Relaxed surfaces of Ti5Sn3Cu (P63/mcm)

Miller indices refer to the conventional cell with roughly a = 8.0 Å, c = 5.5 Å. A slab's termination, or an adsorbate's site, needn't be the most stable one. Unless it was free, the lattice is the bulk crystal's, which may come from another functional.

A (10-10) slab (4 Cu, 12 Sn and 20 Ti atoms), relaxed in RPBE:
36
Lattice="5.6065 0 0 0 8.2851 0 0 0 27.382" pbc="T T F"
Sn 1.402 2.538 7.299
Sn 4.205 5.747 7.299
Ti 0 0 7.873
Ti 2.803 0 7.873
Ti 4.205 2.855 7.956
Ti 1.402 5.43 7.956
Cu 0 4.143 9.762
Cu 2.803 4.143 9.762
Sn 4.205 1.033 10.151
Ti 1.402 1.914 10.22
Ti 4.205 6.371 10.22
Sn 1.402 7.252 10.151
Ti 4.205 3.161 11.96
Ti 1.402 5.124 11.96
Ti 0 0 12.475
Ti 2.803 0 12.475
Sn 1.402 2.516 12.945
Sn 4.205 5.77 12.945
Sn 4.205 1.627 14.437
Sn 1.402 6.658 14.437
Ti 0 4.143 14.907
Ti 2.803 4.143 14.907
Ti 1.402 0.981 15.422
Ti 4.205 7.304 15.422
Ti 4.205 2.228 17.162
Sn 1.402 3.11 17.231
Sn 4.205 5.175 17.231
Ti 1.402 6.057 17.162
Cu 0 0 17.621
Cu 2.803 0 17.621
Ti 1.402 1.287 19.426
Ti 4.205 6.998 19.426
Ti 0 4.143 19.509
Ti 2.803 4.143 19.509
Sn 4.205 1.604 20.083
Sn 1.402 6.681 20.083

A (10-10) slab with Cl added as an adsorbate (1 Cl, 4 Cu, 12 Sn and 20 Ti atoms), relaxed in RPBE with the first 24 atoms held:
37
Lattice="5.6065 0 0 0 8.2851 0 0 0 27.382" pbc="T T F"
Sn 1.402 2.538 6.049
Sn 4.205 5.747 6.049
Ti 0 0 6.623
Ti 2.803 0 6.623
Ti 4.205 2.855 6.706
Ti 1.402 5.43 6.706
Cu 0 4.143 8.512
Cu 2.803 4.143 8.512
Sn 4.205 1.033 8.901
Sn 1.402 7.252 8.901
Ti 1.402 1.914 8.97
Ti 4.205 6.371 8.97
Ti 4.205 3.161 10.71
Ti 1.402 5.124 10.71
Ti 0 0 11.225
Ti 2.803 0 11.225
Sn 1.402 2.516 11.695
Sn 4.205 5.77 11.695
Sn 4.205 1.627 13.187
Sn 1.402 6.658 13.187
Ti 0 4.143 13.657
Ti 2.803 4.143 13.657
Ti 1.402 0.981 14.172
Ti 4.205 7.304 14.172
Ti 1.402 6.019 15.849
Ti 4.205 2.192 15.904
Sn 1.402 3.117 15.971
Sn 4.205 5.162 16.006
Cu 2.844 8.202 16.433
Cu 5.565 8.202 16.433
Ti 1.402 1.355 18.147
Ti 0.014 4.089 18.289
Ti 2.789 4.089 18.289
Ti 4.205 6.915 18.342
Sn 1.402 6.753 18.672
Sn 4.205 1.513 18.792
Cl 4.205 5.012 20.137

A (10-10) slab with Cl added as an adsorbate (1 Cl, 4 Cu, 12 Sn and 20 Ti atoms), relaxed in RPBE with the first 24 atoms held:
37
Lattice="5.6065 0 0 0 8.2851 0 0 0 27.382" pbc="T T F"
Sn 1.402 2.538 6.049
Sn 4.205 5.747 6.049
Ti 0 0 6.623
Ti 2.803 0 6.623
Ti 4.205 2.855 6.706
Ti 1.402 5.43 6.706
Cu 0 4.143 8.512
Cu 2.803 4.143 8.512
Sn 4.205 1.033 8.901
Sn 1.402 7.252 8.901
Ti 1.402 1.914 8.97
Ti 4.205 6.371 8.97
Ti 4.205 3.161 10.71
Ti 1.402 5.124 10.71
Ti 0 0 11.225
Ti 2.803 0 11.225
Sn 1.402 2.516 11.695
Sn 4.205 5.77 11.695
Sn 4.205 1.627 13.187
Sn 1.402 6.658 13.187
Ti 0 4.143 13.657
Ti 2.803 4.143 13.657
Ti 1.402 0.981 14.172
Ti 4.205 7.304 14.172
Ti 4.164 2.211 15.872
Ti 1.443 6.074 15.872
Sn 1.358 3.15 16.003
Sn 4.248 5.136 16.003
Cu 0 0 16.286
Cu 2.803 0 16.448
Ti 1.262 1.305 18.132
Ti 4.345 6.98 18.132
Ti 2.803 4.143 18.282
Ti 0 4.143 18.486
Sn 4.058 1.518 18.735
Sn 1.549 6.767 18.735
Cl 0 4.143 20.753

A (10-10) slab with OH added as an adsorbate (4 Cu, 1 H, 1 O, 12 Sn and 20 Ti atoms), relaxed in RPBE with the first 24 atoms held:
38
Lattice="5.6065 0 0 0 8.2851 0 0 0 27.382" pbc="T T F"
Sn 1.402 2.538 6.049
Sn 4.205 5.747 6.049
Ti 0 0 6.623
Ti 2.803 0 6.623
Ti 4.205 2.855 6.706
Ti 1.402 5.43 6.706
Cu 0 4.143 8.512
Cu 2.803 4.143 8.512
Sn 4.205 1.033 8.901
Sn 1.402 7.252 8.901
Ti 1.402 1.914 8.97
Ti 4.205 6.371 8.97
Ti 4.205 3.161 10.71
Ti 1.402 5.124 10.71
Ti 0 0 11.225
Ti 2.803 0 11.225
Sn 1.402 2.516 11.695
Sn 4.205 5.77 11.695
Sn 4.205 1.627 13.187
Sn 1.402 6.658 13.187
Ti 0 4.143 13.657
Ti 2.803 4.143 13.657
Ti 1.402 0.981 14.172
Ti 4.205 7.304 14.172
Ti 4.206 2.209 15.912
Ti 1.402 6.027 15.893
Sn 1.403 3.114 15.965
Sn 4.205 5.163 15.973
Cu 2.823 8.249 16.428
Cu 5.588 8.249 16.428
Ti 1.402 1.401 18.187
Ti 0.022 4.129 18.251
Ti 2.782 4.129 18.252
Ti 4.205 6.91 18.273
Sn 1.402 6.794 18.715
Sn 4.206 1.537 18.801
O 4.205 5.053 19.506
H 4.206 5.098 20.475
